Relaxed surfaces of AlZnPt2 (Fm-3m)

Miller indices refer to the conventional cell with roughly a = 6.1 Å. A slab's termination, or an adsorbate's site, needn't be the most stable one. Unless it was free, the lattice is the bulk crystal's, which may come from another functional.

A (110) slab (7 Al, 14 Pt and 7 Zn atoms), relaxed in r2SCAN:
28
Lattice="4.3207 0 0 0 6.1104 0 0 0 27.1822" pbc="T T F"
Zn 0 3.055 6.903
Al 0 0 7.128
Pt 2.16 1.513 7.221
Pt 2.16 4.597 7.221
Al 2.16 3.055 9.227
Zn 2.16 0 9.282
Pt 0 1.544 9.33
Pt 0 4.566 9.33
Al 0 0 11.432
Pt 2.16 1.534 11.415
Pt 2.16 4.577 11.415
Zn 0 3.055 11.465
Zn 2.16 0 13.591
Pt 0 1.516 13.591
Al 2.16 3.055 13.591
Pt 0 4.595 13.591
Zn 0 3.055 15.718
Al 0 0 15.75
Pt 2.16 1.534 15.767
Pt 2.16 4.577 15.767
Zn 2.16 0 17.9
Pt 0 1.544 17.852
Pt 0 4.566 17.852
Al 2.16 3.055 17.955
Pt 2.16 1.513 19.962
Pt 2.16 4.597 19.962
Al 0 0 20.054
Zn 0 3.055 20.279

A (331) slab (16 Al, 32 Pt and 16 Zn atoms), relaxed in r2SCAN:
64
Lattice="4.3207 0 0 0 18.8336 0 0 0 25.4346" pbc="T T F"
Zn 0 2.815 7.447
Pt 0 10.735 7.62
Al 2.16 9.429 7.738
Pt 2.16 1.365 7.923
Al 0 18.75 7.995
Zn 2.16 6.422 8.142
Pt 0 7.918 8.158
Zn 0 15.813 8.307
Pt 2.16 17.316 8.419
Pt 0 5.032 8.875
Al 0 12.944 8.941
Pt 2.16 14.421 8.947
Al 2.16 3.581 9.144
Pt 2.16 11.547 9.42
Pt 0 1.935 9.896
Zn 0 9.971 9.912
Zn 2.16 0.401 10.214
Pt 2.16 8.535 10.198
Al 0 7.073 10.479
Pt 0 17.725 10.465
Al 2.16 16.247 10.678
Pt 2.16 5.622 10.87
Pt 0 14.779 11.028
Zn 0 4.082 11.305
Zn 2.16 13.34 11.295
Pt 0 11.937 11.648
Pt 2.16 2.562 11.728
Al 2.16 10.495 11.895
Al 0 0.862 12.179
Pt 0 9.074 12.321
Pt 2.16 18.129 12.547
Zn 2.16 7.603 12.61
Zn 0 16.683 12.824
Pt 0 6.156 12.888
Pt 2.16 15.211 13.114
Al 2.16 4.59 13.256
Al 0 13.79 13.54
Pt 0 2.89 13.706
Pt 2.16 12.348 13.787
Zn 2.16 1.37 14.129
Zn 0 10.946 14.139
Pt 2.16 9.506 14.407
Pt 0 18.663 14.565
Al 0 8.039 14.757
Pt 2.16 6.56 14.97
Al 2.16 17.212 14.955
Zn 0 5.05 15.221
Pt 0 15.75 15.237
Pt 2.16 3.517 15.539
Zn 2.16 14.314 15.522
Pt 0 12.739 16.014
Al 0 1.871 16.291
Pt 0 9.865 16.488
Al 2.16 11.342 16.494
Pt 2.16 0.42 16.56
Pt 0 6.97 17.016
Zn 2.16 8.473 17.127
Pt 2.16 16.367 17.276
Zn 0 17.863 17.293
Al 2.16 5.535 17.439
Pt 0 4.087 17.512
Al 0 14.857 17.696
Pt 2.16 13.55 17.815
Zn 2.16 2.637 17.988

A (111) slab (8 Al, 16 Pt and 8 Zn atoms), relaxed in r2SCAN with the first 14 atoms held:
32
Lattice="4.3207 0 0 0 7.4837 0 0 0 28.3315" pbc="T T F"
Al 0 2.495 11.52
Al 2.16 6.236 11.52
Pt 2.16 1.247 12.402
Pt 0 4.989 12.402
Zn 0 0 13.284
Zn 2.16 3.742 13.284
Pt 0 2.495 14.166
Pt 2.16 6.236 14.166
Al 2.16 1.247 15.048
Al 0 4.989 15.048
Pt 0 0 15.93
Pt 2.16 3.742 15.93
Zn 0 2.495 16.812
Zn 2.16 6.236 16.812
Pt 0 4.987 7.475
Al 2.16 3.777 7.989
Al 0 7.444 8.098
Pt 0 2.439 8.809
Pt 2.16 6.286 8.911
Zn 2.16 1.28 9.547
Zn 0 4.973 9.895
Pt 0 0.059 10.67
Pt 2.16 3.685 10.668
Pt 2.16 1.216 17.667
Pt 0 5.014 17.653
Al 2.16 3.731 18.438
Al 0 7.464 18.747
Pt 0 2.404 19.411
Pt 2.16 6.288 19.412
Zn 2.16 1.214 20.391
Zn 0 5.047 20.472
Pt 2.16 3.736 20.763

A (221) slab (11 Al, 22 Pt and 11 Zn atoms), relaxed in r2SCAN:
44
Lattice="4.3207 0 0 0 12.9622 0 0 0 25.4225" pbc="T T F"
Pt 2.16 1.23 7.443
Al 0 12.924 7.703
Zn 2.16 6.43 7.754
Pt 0 5.073 8.337
Pt 2.16 11.455 8.289
Zn 0 10.003 8.378
Al 2.16 3.579 8.456
Pt 0 2.251 9.123
Pt 2.16 8.662 9.192
Al 0 7.291 9.497
Zn 2.16 0.701 9.799
Pt 2.16 5.801 10.275
Pt 0 12.243 10.254
Al 2.16 10.808 10.674
Zn 0 4.342 10.756
Pt 2.16 2.944 11.14
Pt 0 9.385 11.199
Al 0 1.468 11.647
Zn 2.16 7.94 11.706
Pt 0 6.549 12.172
Pt 2.16 0.016 12.264
Al 2.16 5.041 12.711
Zn 0 11.522 12.711
Pt 2.16 10.066 13.158
Pt 0 3.532 13.251
Zn 2.16 2.142 13.717
Al 0 8.613 13.775
Pt 0 0.696 14.223
Pt 2.16 7.137 14.282
Zn 0 5.74 14.666
Al 2.16 12.236 14.748
Pt 2.16 4.281 15.148
Pt 0 10.801 15.169
Zn 2.16 9.38 15.623
Al 0 2.791 15.926
Pt 2.16 1.42 16.23
Pt 0 7.831 16.3
Zn 0 0.078 17.044
Al 2.16 6.502 16.967
Pt 0 5.009 17.085
Pt 2.16 11.589 17.134
Zn 2.16 3.652 17.668
Al 0 10.12 17.72
Pt 2.16 8.852 17.98

A (110) slab (21 Al, 42 Pt and 21 Zn atoms), relaxed in r2SCAN:
84
Lattice="4.3207 0 0 0 18.3313 0 0 0 27.1822" pbc="T T F"
Zn 0.534 3.05 6.882
Zn 0.534 9.16 6.882
Zn 0.534 15.271 6.882
Al 0.528 6.105 7.103
Al 0.528 12.215 7.103
Al 0.528 18.326 7.103
Pt 2.691 1.509 7.205
Pt 2.691 4.591 7.205
Pt 2.691 7.619 7.205
Pt 2.691 10.701 7.205
Pt 2.691 13.73 7.205
Pt 2.691 16.812 7.205
Al 2.63 3.05 9.208
Al 2.63 9.16 9.208
Al 2.63 15.271 9.208
Pt 0.477 1.538 9.306
Pt 0.477 4.562 9.306
Zn 2.633 6.105 9.26
Pt 0.477 7.648 9.306
Pt 0.477 10.672 9.306
Zn 2.633 12.215 9.26
Pt 0.477 13.759 9.306
Pt 0.477 16.783 9.306
Zn 2.633 18.326 9.26
Pt 2.486 1.527 11.388
Zn 0.315 3.05 11.435
Pt 2.486 4.573 11.388
Al 0.312 6.105 11.406
Pt 2.486 7.637 11.388
Zn 0.315 9.16 11.435
Pt 2.486 10.683 11.388
Al 0.312 12.215 11.406
Pt 2.486 13.748 11.388
Zn 0.315 15.271 11.435
Pt 2.486 16.794 11.388
Al 0.312 18.326 11.406
Pt 0.003 1.516 13.564
Al 2.163 3.05 13.564
Pt 0.003 4.583 13.564
Zn 2.163 6.105 13.564
Pt 0.003 7.627 13.564
Al 2.163 9.16 13.564
Pt 0.003 10.693 13.564
Zn 2.163 12.215 13.564
Pt 0.003 13.737 13.564
Al 2.163 15.271 13.564
Pt 0.003 16.804 13.564
Zn 2.163 18.326 13.564
Pt 1.84 1.527 15.74
Zn 4.011 3.05 15.694
Pt 1.84 4.573 15.74
Al 4.014 6.105 15.722
Pt 1.84 7.637 15.74
Zn 4.011 9.16 15.694
Pt 1.84 10.683 15.74
Al 4.014 12.215 15.722
Pt 1.84 13.748 15.74
Zn 4.011 15.271 15.694
Pt 1.84 16.794 15.74
Al 4.014 18.326 15.722
Pt 3.849 1.538 17.822
Pt 3.849 4.562 17.822
Pt 3.849 7.648 17.822
Pt 3.849 10.672 17.822
Pt 3.849 13.759 17.822
Pt 3.849 16.783 17.822
Al 1.696 3.05 17.92
Zn 1.692 6.105 17.868
Al 1.696 9.16 17.92
Zn 1.692 12.215 17.868
Al 1.696 15.271 17.92
Zn 1.692 18.326 17.868
Pt 1.635 1.509 19.924
Pt 1.635 4.591 19.924
Pt 1.635 7.619 19.924
Pt 1.635 10.701 19.924
Pt 1.635 13.73 19.924
Pt 1.635 16.812 19.924
Al 3.797 6.105 20.025
Al 3.797 12.215 20.025
Al 3.797 18.326 20.025
Zn 3.792 3.05 20.247
Zn 3.792 9.16 20.247
Zn 3.792 15.271 20.247
